Relaxed structures from a DFT study of one NO molecule in hydrogenated amorphous silicon carbonitride (SiCN:H) with 39% H (modelled as Si36N22C28H54)

They can include metastable forms, forms that only their symmetry keeps from distorting, and reference structures, such as a clean host or a free molecule. Many lattices were held, and may come from another functional. Learned potentials proposed many of the starting structures, and made any amorphous part.

A cell of the film with one added NO (28 C, 54 H, 23 N, 1 O and 36 Si atoms, net moment 1 μB), relaxed in r2SCAN+rVV10:
142
Lattice="11.2074 -0.1609 0 -0.1613 11.5685 -0.4409 -0.002 -0.445 11.0987" pbc="T T T"
C 0.974 7.95 -0.182
C 5.525 8.329 -0.233
Si 3.719 2.122 -0.006
H 0.069 8.502 0.114
N 3.318 3.806 0.243
N 8.108 6.814 0.218
N 6.495 10.951 0.217
C 5.617 2.375 0.356
Si 4.636 6.838 0.431
Si 7.436 5.253 0.568
N 5.686 5.444 0.721
H 1.5 7.612 0.705
H 10.027 10.815 0.703
H 6.243 0.297 0.753
N 9.025 10.684 0.807
Si 2.85 11.005 0.858
H 8.532 7.291 1.01
Si 5.784 9.64 1.009
Si 4.858 3.974 1.09
N 3.188 1.169 1.34
H 5.897 1.805 1.252
H 0.624 11.201 1.43
N 4.283 10.213 1.682
H 2.993 8.063 1.757
H 0.351 2.158 1.92
C 3.659 7.224 1.952
N 7.075 9.134 2.032
C 1.417 10.7 1.99
H 1.146 9.64 2.091
C 8.078 4.652 2.217
H 3.052 6.347 2.2
H 9.173 4.608 2.251
Si 8.545 9.969 2.332
H 7.702 3.64 2.428
H 0.543 4.716 2.548
H 9.561 8.883 2.547
H 6.936 8.304 2.605
H 10.443 11.027 2.614
C 4.26 3.601 2.79
H 4.263 7.492 2.816
Si 3.485 1.902 2.949
H 3.53 4.381 3.039
H 7.734 5.306 3.028
H 5.754 1.224 3.334
Si 0.471 2.505 3.363
N 0.518 4.221 3.434
Si 4.471 10.706 3.352
H 5.039 3.636 3.553
C 4.802 0.944 3.804
H 1.328 7.202 3.789
N 9.911 7.631 3.825
H 5.806 7.452 3.855
N 8.491 10.848 3.921
H 9.43 2.17 4.045
C 2.004 1.721 4.109
Si 1.764 -0.192 4.178
H 3.991 6.089 4.17
N 10.31 1.707 4.268
N 5.827 10.065 4.308
N 2.983 10.498 4.266
Si 10.235 -0.025 4.372
H 7.183 1.892 4.691
C 1.426 6.765 4.792
O 10.196 8.201 4.816
N 0.238 11.138 4.844
H 5.192 4.65 4.945
Si 0.594 5.088 4.925
H 9.37 5.46 4.935
Si 5.743 8.443 4.968
Si 7.128 11.063 5.033
Si 3.229 6.741 5.232
H 8.152 8.172 5.349
H 0.912 7.457 5.467
Si 5.016 1.259 5.622
C 6.874 1.345 5.592
C 10.092 5.07 5.661
C 4.048 8.358 5.791
Si 2.244 2.513 5.863
Si 3.413 10.15 5.898
N 1.588 4.127 5.969
H 9.756 4.07 5.957
C 7.292 7.927 5.972
H 7.343 4.552 6.066
H 7.229 6.834 6.067
Si 4.917 4.354 6.367
C 4.054 2.628 6.454
H 10.055 5.712 6.548
H 9.54 1.895 6.56
N 4.694 -0.111 6.724
H 0.203 2.151 6.894
C 6.743 4.137 6.888
C 3.721 5.78 6.856
C 7.305 10.64 6.921
Si 0.754 -0.141 6.998
C 1.153 1.658 7.146
Si 7.251 2.331 7.126
C 2.071 10.405 7.165
H 1.627 9.417 7.32
Si 2.098 4.997 7.387
Si 4.205 7.487 7.42
H 10.148 9.705 7.426
C 9.001 1.857 7.513
H 1.13 6.106 7.63
Si 7.187 8.851 7.585
C 10.344 10.766 7.647
H 7.001 4.72 7.778
Si 5.863 -0.184 8.021
N 5.675 8.118 8.066
Si 8.85 0.113 8.22
Si 4.466 2.265 8.284
H 9.543 2.462 8.251
C 6.165 1.586 8.463
H 0.702 8.773 8.739
H 10.783 10.762 8.66
Si 1.599 2.252 8.836
N 2.055 3.949 8.785
N 3.266 8.101 8.796
Si 2.962 11.011 8.776
N 4.668 3.843 8.966
C 4.772 10.578 8.986
H 6.965 6.235 9.176
H 9.128 8.593 9.25
H 5.588 4.085 9.321
C 8.051 8.817 9.347
C 3.148 1.307 9.358
H 7.988 4.072 9.379
Si 4.801 8.771 9.392
H 3.284 6.604 9.676
Si 1.831 8.598 9.68
H 0.479 2.055 9.804
Si 3.312 4.312 9.92
C 8.376 0.459 10.046
Si 6.994 1.867 10.131
Si 7.216 7.316 10.164
H 5.151 -0.367 10.296
C 7.915 3.539 10.336
N 2.38 10.157 10.291
N 3.447 5.899 10.399
H 0.637 6.614 10.371
H 9.286 0.91 10.481
Si 7.989 10.405 10.508
H 8.966 3.3 10.575

A cell of the film with one added NO (28 C, 54 H, 23 N, 1 O and 36 Si atoms, net moment 1 μB), relaxed in r2SCAN+rVV10:
142
Lattice="11.2074 -0.1609 0 -0.1613 11.5685 -0.4409 -0.002 -0.445 11.0987" pbc="T T T"
C 5.521 8.326 -0.262
C 0.974 7.932 -0.218
Si 3.7 2.119 -0.023
H 0.065 8.479 0.077
N 3.3 3.806 0.213
N 8.099 6.799 0.189
N 6.518 10.937 0.242
C 5.594 2.369 0.346
Si 4.631 6.835 0.402
Si 7.424 5.243 0.554
H 6.247 0.277 0.731
N 5.673 5.437 0.705
H 1.495 7.586 0.668
H 10.049 10.572 0.679
N 9.041 10.544 0.803
Si 2.841 10.995 0.841
H 8.528 7.283 0.974
Si 5.777 9.623 1
Si 4.836 3.971 1.073
H 5.868 1.791 1.24
N 3.169 1.161 1.321
H 0.614 11.19 1.418
H 2.976 8.053 1.72
N 4.275 10.208 1.664
H 0.335 2.092 1.896
C 3.653 7.224 1.92
N 7.04 9.078 2.033
C 1.407 10.684 1.974
H 1.137 9.623 2.068
C 8.062 4.645 2.205
H 9.156 4.596 2.246
H 3.059 6.339 2.171
Si 8.539 9.859 2.349
H 7.682 3.634 2.413
H 0.642 4.647 2.478
H 6.881 8.23 2.572
H 10.453 10.999 2.611
H 9.503 8.768 2.66
C 4.218 3.599 2.769
H 4.252 7.503 2.783
Si 3.466 1.89 2.93
H 3.478 4.374 3.005
H 7.713 5.294 3.019
H 5.744 1.225 3.316
Si 0.452 2.466 3.332
Si 4.464 10.706 3.332
N 0.504 4.183 3.369
H 4.987 3.647 3.542
H 1.404 7.115 3.624
Si 1.588 11.355 3.725
C 4.792 0.944 3.786
H 5.783 7.457 3.826
N 8.468 10.842 3.89
H 9.412 2.138 4.016
C 1.985 1.697 4.093
H 4.055 6.095 4.144
N 10.296 1.686 4.252
N 5.817 10.072 4.293
N 2.977 10.494 4.251
Si 10.213 -0.047 4.353
H 7.176 1.897 4.68
C 1.456 6.731 4.652
Si 0.605 5.074 4.845
H 5.195 4.622 4.922
H 9.476 5.743 4.894
Si 5.728 8.448 4.936
N 0.219 11.118 4.853
Si 7.127 11.066 5.011
Si 3.241 6.734 5.177
H 0.932 7.459 5.27
H 8.131 8.158 5.266
N 10.275 8.573 5.316
C 10.096 5.112 5.544
Si 5.012 1.254 5.605
C 6.869 1.347 5.58
H 9.625 4.124 5.599
Si 2.235 2.509 5.835
C 4.036 8.355 5.76
N 1.576 4.124 5.924
C 7.285 7.923 5.923
Si 3.411 10.148 5.882
H 7.215 6.831 6.022
H 7.336 4.554 6.057
Si 4.909 4.345 6.346
C 4.044 2.62 6.435
O 10.473 8.168 6.4
H 10.082 5.547 6.549
H 9.536 1.904 6.568
N 4.696 -0.118 6.711
C 3.712 5.776 6.813
H 0.195 2.154 6.871
C 6.732 4.139 6.876
C 7.322 10.64 6.907
Si 0.753 -0.129 7.006
C 1.15 1.668 7.121
Si 7.241 2.334 7.117
C 2.07 10.405 7.151
Si 2.086 4.999 7.342
H 1.623 9.418 7.306
Si 4.2 7.483 7.384
C 8.989 1.874 7.517
H 1.121 6.113 7.573
Si 7.198 8.844 7.55
H 6.983 4.721 7.768
H 10.279 9.805 7.844
C 10.39 10.888 7.755
Si 5.869 -0.19 8.006
N 5.676 8.116 8.024
Si 8.847 0.132 8.234
Si 4.458 2.256 8.265
H 9.524 2.487 8.252
C 6.158 1.581 8.453
N 2.05 3.958 8.747
H 0.704 8.775 8.72
Si 1.594 2.262 8.811
N 3.268 8.097 8.765
Si 2.964 11.007 8.762
N 4.661 3.838 8.94
C 4.778 10.573 8.972
H 11.011 -0.376 9.157
H 6.945 6.222 9.151
H 9.125 8.562 9.229
C 3.137 1.304 9.338
H 5.579 4.075 9.302
C 8.051 8.798 9.318
H 7.967 4.056 9.37
Si 4.805 8.762 9.359
H 3.286 6.602 9.644
Si 1.833 8.591 9.655
H 0.475 2.085 9.782
Si 3.305 4.312 9.888
C 8.358 0.446 10.064
Si 6.977 1.854 10.13
Si 7.209 7.303 10.136
H 5.158 -0.379 10.287
C 7.9 3.524 10.329
H 0.641 6.602 10.324
N 2.382 10.146 10.274
N 3.446 5.898 10.368
H 9.264 0.909 10.497
Si 8.003 10.37 10.517
H 8.952 3.288 10.563

A cell of the film with one added NO (28 C, 54 H, 23 N, 1 O and 36 Si atoms, net moment 1 μB), relaxed in r2SCAN+rVV10:
142
Lattice="11.5256 -0.1591 -0.205 -0.1579 11.5632 0.3042 -0.2046 0.3051 11.4798" pbc="T T T"
H 8.47 5.053 0.038
C 0.565 6.872 0.223
H 10.506 8.964 0.232
H -0.045 3.514 0.292
C 5.879 3.798 0.27
Si 0.42 8.753 0.305
Si 5.946 1.947 0.369
C 5.528 7.559 0.352
H 8.156 1.125 0.504
H 4.873 4.146 0.546
H 1.549 6.601 0.622
H 5.32 6.537 0.705
Si 10.786 5.583 0.759
H 6.586 4.271 0.961
C 11.437 3.836 1.073
N 2.225 2.069 1.532
H 10.628 3.318 1.615
N 5.7 10.338 1.575
N 1.247 9.411 1.713
Si 2.946 9.665 1.698
H 2.551 4.605 1.763
Si 5.613 8.615 1.936
N 5.629 1.455 1.975
H 9.004 6.134 2.015
H 7.863 8.374 2.068
Si 1.518 3.599 2.151
N 10.01 6.21 2.177
H 9.989 9.057 2.182
H 3.6 7.349 2.294
H 4.994 2.159 2.353
N 3.35 11.149 2.571
H 1.482 6.324 2.652
C 3.888 8.335 2.706
Si 5.085 11.4 2.746
Si 2.483 0.869 2.805
H 7.576 5.349 2.807
N 7.106 8.335 2.753
H 0.026 0.492 2.852
H 4.654 4.801 3.066
C 10.469 8.916 3.156
H 6.707 2.746 3.275
Si 0.636 9.725 3.321
H 8.29 0.95 3.406
H 9.049 3.491 3.642
Si 10.279 7.115 3.627
C 0.731 11.595 3.663
H 9.91 9.542 3.848
Si 1.496 5.82 4.045
N 3.334 1.743 4.089
C 1.221 3.928 4.092
C 6.258 2.87 4.26
Si 7.903 5.512 4.252
H 0.729 0.185 4.437
Si 5.258 4.425 4.375
Si 3.131 8.205 4.447
Si 7.61 8.541 4.385
Si 7.636 0.136 4.467
N 1.471 8.762 4.509
C 5.656 11.314 4.47
Si 5.018 1.442 4.629
C 9.046 3.961 4.643
C 8.739 7.103 4.659
N 2.876 6.485 4.855
N 8.212 10.137 4.865
Si 10.985 4.396 4.958
N 6.33 5.641 4.985
C -0.013 6.409 4.96
Si 2.555 2.984 5.15
N 6.213 8.387 5.339
H 9.049 10.143 5.441
Si 7.668 2.881 5.537
C 4.024 4.067 5.689
H 9.072 6.997 5.699
Si 5.419 9.88 5.713
N 7.772 1.137 5.944
Si 0.725 7.935 5.891
C 3.755 9.211 5.904
H 9.984 8.823 6.03
H 2.99 9.98 5.981
Si 6.045 6.884 6.158
H 11.313 3.869 6.313
Si 3.365 5.63 6.321
H 2.347 11.409 6.294
C 4.879 1.395 6.411
C 10.948 8.824 6.527
H -0.208 10.011 6.831
Si 3.18 0.753 6.942
H 0.991 1.931 6.898
C 2.04 2.258 6.884
Si 6.451 0.701 7.048
Si 5.052 3.168 6.973
N 4.531 6.715 6.974
C 6.89 3.65 7.068
H 7.032 4.728 7.097
H 7.121 6.808 7.186
N 1.875 7.788 7.247
Si 3.591 8.128 7.397
C 6.071 10.45 7.356
H 10.772 8.443 7.54
N 2.319 5.042 7.595
H 6.966 9.871 7.622
N 10.106 5.204 7.654
H 7.293 3.249 7.999
H 1.357 7.631 8.108
H 1.92 5.733 8.216
O 10.886 5.873 8.215
Si 2.546 3.456 8.29
N 4.24 3.099 8.508
N 6.341 1.312 8.685
Si 4.917 10.295 8.797
H 8.963 11.111 8.84
N 4.156 8.72 8.938
C 3.456 11.554 8.877
H 9.576 1.11 9.241
Si 4.638 1.538 9.164
C 9.04 0.172 9.432
H 0.975 8.906 9.443
H -0.145 10.249 9.614
Si 7.271 0.502 9.892
C 1.989 3.437 10.119
C 0.732 9.768 10.069
H 0.892 3.434 10.202
H 9.395 4.986 10.226
Si 2.199 10.919 10.225
C 6.008 10.574 10.3
H 2.318 4.435 10.461
H 8.927 6.667 10.53
H 0.395 6.898 10.637
H 9.388 11.206 10.554
N 1.644 0.693 10.739
H 5.882 4.453 10.733
H 2.906 7.268 10.669
Si 3.901 8.371 10.658
H 6.467 9.665 10.689
H 0.64 0.67 10.888
C 4.368 1.394 10.971
C 9.172 5.712 11.013
N 7.215 1.527 11.289
Si 2.538 2.031 11.324
H 6.295 7.792 11.326
C 3.284 9.974 11.401
Si 4.753 11.086 11.548

A cell of the film with one added NO (28 C, 54 H, 23 N, 1 O and 36 Si atoms, net moment 1 μB), relaxed in r2SCAN+rVV10:
142
Lattice="11.5256 -0.1591 -0.205 -0.1579 11.5632 0.3042 -0.2046 0.3051 11.4798" pbc="T T T"
H 8.471 5.036 0.052
C 0.558 6.873 0.224
H 10.503 8.967 0.229
H -0.04 3.518 0.286
C 5.882 3.793 0.267
C 5.525 7.555 0.348
Si 0.417 8.754 0.303
Si 5.946 1.941 0.366
H 8.152 1.109 0.506
H 4.876 4.142 0.537
H 1.544 6.601 0.62
H 5.316 6.533 0.701
Si 10.784 5.58 0.762
H 6.587 4.265 0.961
C 11.438 3.834 1.07
N 2.225 2.066 1.531
H 10.63 3.31 1.607
N 5.698 10.334 1.572
N 1.244 9.411 1.71
Si 2.944 9.662 1.696
H 2.551 4.604 1.759
Si 5.611 8.611 1.932
N 5.627 1.451 1.973
H 9.002 6.131 2.018
Si 1.519 3.597 2.149
H 7.861 8.368 2.064
N 10.008 6.206 2.179
H 9.988 9.048 2.18
H 4.991 2.155 2.349
H 3.596 7.345 2.29
N 3.348 11.145 2.569
H 1.473 6.322 2.651
C 3.885 8.331 2.702
N 7.104 8.33 2.748
Si 5.083 11.396 2.744
Si 2.481 0.866 2.804
H 7.574 5.347 2.808
H 0.023 0.491 2.856
H 4.655 4.799 3.063
C 10.468 8.912 3.156
H 6.705 2.743 3.272
Si 0.634 9.723 3.319
H 8.288 0.946 3.402
H 9.047 3.491 3.64
Si 10.277 7.11 3.629
C 0.73 11.592 3.662
H 9.906 9.539 3.844
Si 1.492 5.816 4.044
N 3.333 1.74 4.087
C 1.218 3.924 4.088
C 6.257 2.867 4.257
Si 7.903 5.509 4.253
H 0.732 0.179 4.438
Si 5.258 4.423 4.373
Si 3.13 8.201 4.443
Si 7.607 8.538 4.38
Si 7.634 0.132 4.464
N 1.471 8.758 4.503
C 5.654 11.311 4.467
Si 5.017 1.439 4.627
C 9.046 3.958 4.642
C 8.736 7.101 4.659
N 2.874 6.481 4.851
N 8.209 10.133 4.862
Si 10.995 4.38 4.959
N 6.33 5.637 4.985
C -0.016 6.404 4.963
Si 2.554 2.982 5.147
N 6.208 8.384 5.333
H 9.043 10.136 5.443
Si 7.667 2.877 5.533
C 4.023 4.065 5.685
H 9.068 7.005 5.7
Si 5.416 9.877 5.71
N 7.77 1.132 5.941
Si 0.724 7.935 5.885
C 3.751 9.208 5.9
H 9.985 8.823 6.03
H 2.986 9.978 5.976
Si 6.043 6.883 6.156
H 11.319 3.856 6.306
Si 3.365 5.628 6.317
H 2.344 11.409 6.293
C 4.878 1.393 6.409
C 10.953 8.833 6.519
H -0.201 10.023 6.8
Si 3.179 0.753 6.941
H 0.99 1.935 6.899
C 2.039 2.259 6.883
Si 6.45 0.697 7.046
Si 5.052 3.165 6.97
N 4.529 6.714 6.97
C 6.891 3.646 7.066
H 7.033 4.724 7.1
H 7.117 6.81 7.185
N 1.872 7.786 7.242
Si 3.588 8.126 7.394
C 6.069 10.446 7.353
H 10.786 8.473 7.54
N 2.327 5.045 7.601
H 6.963 9.866 7.619
O 10.077 5.862 7.746
H 7.289 3.241 7.997
H 1.354 7.604 8.1
H 1.959 5.736 8.241
Si 2.547 3.454 8.291
N 11.041 5.653 8.371
N 4.242 3.096 8.506
N 6.341 1.308 8.684
Si 4.914 10.292 8.794
H 8.965 11.105 8.839
N 4.152 8.717 8.934
C 3.454 11.552 8.875
H 9.576 1.103 9.244
Si 4.639 1.534 9.162
C 9.04 0.165 9.432
H 0.977 8.901 9.443
H -0.145 10.244 9.609
Si 7.27 0.495 9.89
C 1.993 3.435 10.12
C 0.731 9.765 10.066
H 0.897 3.438 10.201
H 9.382 4.982 10.23
Si 2.197 10.917 10.222
C 6.006 10.569 10.297
H 2.324 4.433 10.462
H 8.906 6.661 10.545
H 0.39 6.902 10.637
H 9.385 11.198 10.555
N 1.643 0.691 10.737
H 5.891 4.447 10.73
H 2.901 7.265 10.665
Si 3.897 8.368 10.654
H 6.464 9.658 10.686
H 0.639 0.67 10.885
C 4.368 1.39 10.968
C 9.165 5.706 11.021
N 7.215 1.518 11.288
Si 2.538 2.028 11.323
H 6.291 7.786 11.321
C 3.282 9.971 11.399
Si 4.751 11.082 11.545

A cell of the film with one added NO (28 C, 54 H, 23 N, 1 O and 36 Si atoms, net moment 1 μB), relaxed in r2SCAN+rVV10:
142
Lattice="11.5256 -0.1591 -0.205 -0.1579 11.5632 0.3042 -0.2046 0.3051 11.4798" pbc="T T T"
C 0.53 6.879 0.199
H 10.504 8.999 0.221
H -0.017 3.505 0.303
C 5.898 3.804 0.268
C 5.528 7.562 0.349
Si 0.413 8.763 0.293
Si 5.949 1.953 0.376
H 8.161 1.13 0.509
H 4.91 4.166 0.584
H 1.523 6.603 0.576
H 5.323 6.539 0.701
Si 10.783 5.562 0.753
H 6.645 4.28 0.915
C -0.059 3.992 1.286
N 2.236 2.067 1.538
H 10.658 3.316 1.625
N 5.702 10.34 1.575
N 1.248 9.406 1.704
Si 2.948 9.663 1.695
H 2.578 4.6 1.793
Si 5.615 8.617 1.934
N 5.62 1.457 1.979
H 8.994 6.104 2.011
H 7.865 8.361 2.067
Si 1.538 3.597 2.166
N 10 6.193 2.166
H 9.991 9.048 2.167
H 4.973 2.155 2.35
H 3.605 7.346 2.291
H 1.481 6.313 2.649
N 3.35 11.143 2.575
C 3.89 8.333 2.702
Si 5.085 11.399 2.748
H 0.026 0.491 2.847
Si 2.485 0.864 2.809
H 7.574 5.344 2.801
N 7.107 8.333 2.751
H 4.649 4.792 3.062
C 10.47 8.905 3.142
H 6.706 2.744 3.273
Si 0.635 9.72 3.312
H 8.293 0.95 3.406
H 9.055 3.494 3.642
Si 10.277 7.103 3.613
C 0.729 11.59 3.658
H 9.907 9.529 3.832
Si 1.495 5.814 4.045
N 3.334 1.738 4.094
C 1.222 3.924 4.106
Si 7.901 5.509 4.245
C 6.259 2.869 4.258
H 0.725 0.175 4.432
Si 5.257 4.421 4.371
Si 3.133 8.204 4.442
Si 7.614 8.542 4.382
Si 7.64 0.136 4.468
N 1.473 8.762 4.501
C 5.66 11.313 4.47
Si 5.021 1.441 4.63
C 9.047 3.962 4.645
C 8.739 7.099 4.652
N 2.874 6.486 4.855
N 8.219 10.137 4.862
Si 10.99 4.394 4.98
N 6.326 5.642 4.972
C -0.016 6.408 4.952
Si 2.557 2.982 5.158
N 6.219 8.391 5.339
H 9.066 10.146 5.424
Si 7.669 2.881 5.534
C 4.027 4.068 5.689
H 9.078 6.996 5.69
Si 5.422 9.882 5.713
N 7.775 1.137 5.944
Si 0.729 7.929 5.877
C 3.757 9.211 5.899
H 2.993 9.981 5.975
Si 6.044 6.883 6.147
H 9.983 8.812 6.051
H 11.292 3.908 6.348
Si 3.367 5.63 6.321
H 2.35 11.407 6.302
C 4.882 1.398 6.413
C 10.954 8.798 6.534
Si 3.184 0.754 6.947
H 0.994 1.935 6.906
C 2.044 2.257 6.891
H -0.206 9.982 6.878
Si 6.453 0.704 7.05
Si 5.055 3.17 6.972
N 4.535 6.718 6.967
C 6.894 3.652 7.065
H 7.031 4.731 7.093
H 7.124 6.789 7.165
N 1.877 7.784 7.239
Si 3.594 8.128 7.393
C 6.072 10.454 7.356
H 10.792 8.381 7.535
N 2.328 5.043 7.594
H 6.968 9.878 7.618
H 7.295 3.254 7.998
H 1.36 7.666 8.108
H 1.879 5.729 8.186
Si 2.552 3.46 8.293
N 4.246 3.103 8.508
N 6.346 1.317 8.688
Si 4.922 10.297 8.799
H 9 11.256 8.787
N 4.155 8.723 8.935
C 3.463 11.558 8.881
Si 4.644 1.543 9.166
N 9.058 8.458 9.234
O 7.926 8.18 9.261
C 9.052 0.22 9.437
H 9.577 1.18 9.352
H 0.989 8.912 9.442
H -0.136 10.249 9.599
Si 7.276 0.51 9.896
H 9.562 5.416 9.995
C 1.998 3.443 10.124
C 0.739 9.776 10.062
H 0.901 3.444 10.208
Si 2.204 10.926 10.225
C 6.013 10.581 10.304
H 2.331 4.44 10.465
H 9.397 11.181 10.51
H 0.341 6.918 10.608
N 1.649 0.699 10.742
H 5.859 4.443 10.718
H 2.902 7.276 10.672
Si 3.901 8.376 10.656
H 6.458 9.675 10.713
H 0.644 0.68 10.882
C 4.372 1.402 10.973
C 9.185 5.573 11.013
H 8.47 6.402 10.975
N 7.216 1.528 11.298
Si 2.544 2.036 11.328
H 8.625 4.671 11.288
H 6.293 7.797 11.319
C 3.289 9.98 11.4
Si 4.755 11.095 11.55

A cell of the film with one added NO (28 C, 54 H, 23 N, 1 O and 36 Si atoms, net moment 1 μB), relaxed in r2SCAN+rVV10:
142
Lattice="11.5256 -0.1591 -0.205 -0.1579 11.5632 0.3042 -0.2046 0.3051 11.4798" pbc="T T T"
C 0.535 6.882 0.204
H 10.507 9.002 0.234
H -0.018 3.507 0.302
C 5.906 3.8 0.264
Si 0.413 8.766 0.3
Si 5.955 1.948 0.373
C 5.526 7.559 0.351
H 8.16 1.111 0.512
H 4.918 4.162 0.579
H 1.528 6.609 0.585
H 5.318 6.537 0.703
Si 10.786 5.566 0.754
H 6.652 4.276 0.912
C -0.06 3.994 1.286
N 2.237 2.068 1.539
H 10.656 3.319 1.624
N 5.703 10.338 1.574
N 1.251 9.409 1.708
Si 2.95 9.664 1.697
H 2.578 4.601 1.793
Si 5.615 8.615 1.934
N 5.629 1.455 1.978
H 8.995 6.109 2.009
H 7.865 8.357 2.068
Si 1.537 3.597 2.167
N 10.001 6.195 2.167
H 9.991 9.051 2.171
H 4.985 2.155 2.349
H 3.603 7.347 2.291
N 3.353 11.145 2.574
H 1.482 6.313 2.651
C 3.89 8.333 2.703
Si 5.088 11.399 2.747
H 0.029 0.491 2.847
Si 2.487 0.864 2.81
H 7.574 5.344 2.805
N 7.107 8.332 2.752
H 4.653 4.796 3.065
C 10.471 8.906 3.144
H 6.708 2.745 3.275
Si 0.636 9.721 3.315
H 8.293 0.951 3.407
H 9.056 3.495 3.645
Si 10.278 7.104 3.615
C 0.731 11.591 3.66
H 9.909 9.529 3.837
Si 1.495 5.814 4.047
N 3.336 1.739 4.095
C 1.223 3.924 4.107
Si 7.903 5.51 4.248
C 6.26 2.869 4.26
H 0.726 0.178 4.434
Si 5.259 4.423 4.374
Si 3.133 8.203 4.443
Si 7.615 8.542 4.383
Si 7.64 0.136 4.468
N 1.474 8.76 4.501
C 5.661 11.314 4.47
Si 5.021 1.442 4.631
C 9.048 3.962 4.647
C 8.74 7.1 4.653
N 2.875 6.484 4.856
N 8.219 10.137 4.862
Si 10.99 4.394 4.982
N 6.329 5.642 4.978
C -0.016 6.408 4.954
Si 2.558 2.983 5.159
N 6.22 8.391 5.341
H 9.065 10.145 5.426
Si 7.67 2.881 5.535
C 4.028 4.068 5.69
H 9.08 7 5.692
Si 5.42 9.882 5.712
N 7.775 1.137 5.945
Si 0.728 7.93 5.878
C 3.756 9.21 5.899
H 9.986 8.819 6.049
H 2.992 9.98 5.975
Si 6.044 6.884 6.15
Si 3.367 5.63 6.322
H 2.352 11.406 6.302
C 4.882 1.399 6.414
H 11.293 3.909 6.35
C 10.957 8.805 6.532
Si 3.185 0.754 6.947
H 0.994 1.936 6.907
C 2.045 2.257 6.892
H -0.199 9.989 6.868
Si 6.453 0.704 7.049
Si 5.056 3.17 6.973
N 4.536 6.717 6.97
C 6.895 3.651 7.067
H 7.032 4.73 7.097
H 7.125 6.795 7.174
N 1.877 7.782 7.24
Si 3.593 8.128 7.394
C 6.067 10.456 7.354
H 10.789 8.396 7.534
N 2.329 5.042 7.596
H 6.96 9.874 7.615
H 7.295 3.25 8
H 1.36 7.666 8.109
H 1.882 5.728 8.189
Si 2.553 3.459 8.294
N 4.247 3.102 8.51
N 6.347 1.312 8.689
Si 4.92 10.294 8.798
H 8.99 11.238 8.776
N 4.152 8.722 8.936
C 3.462 11.557 8.882
Si 4.645 1.541 9.167
N 7.836 8.234 9.216
O 8.987 8.435 9.211
H 9.584 1.155 9.343
C 9.052 0.2 9.429
H 0.985 8.912 9.446
H -0.14 10.251 9.603
Si 7.278 0.502 9.894
H 9.582 5.419 9.992
C 2.001 3.442 10.126
C 0.735 9.777 10.066
H 0.904 3.444 10.21
Si 2.203 10.926 10.226
C 6.014 10.574 10.302
H 2.335 4.439 10.466
H 9.393 11.155 10.498
H 0.352 6.92 10.614
N 1.65 0.699 10.743
H 5.867 4.439 10.713
H 2.9 7.274 10.671
Si 3.9 8.373 10.657
H 6.45 9.667 10.723
H 0.646 0.677 10.891
C 4.375 1.4 10.973
C 9.195 5.592 11.004
H 8.5 6.438 10.951
N 7.221 1.52 11.296
Si 2.546 2.035 11.329
H 8.612 4.704 11.277
H 6.288 7.791 11.317
C 3.289 9.978 11.4
Si 4.755 11.093 11.549
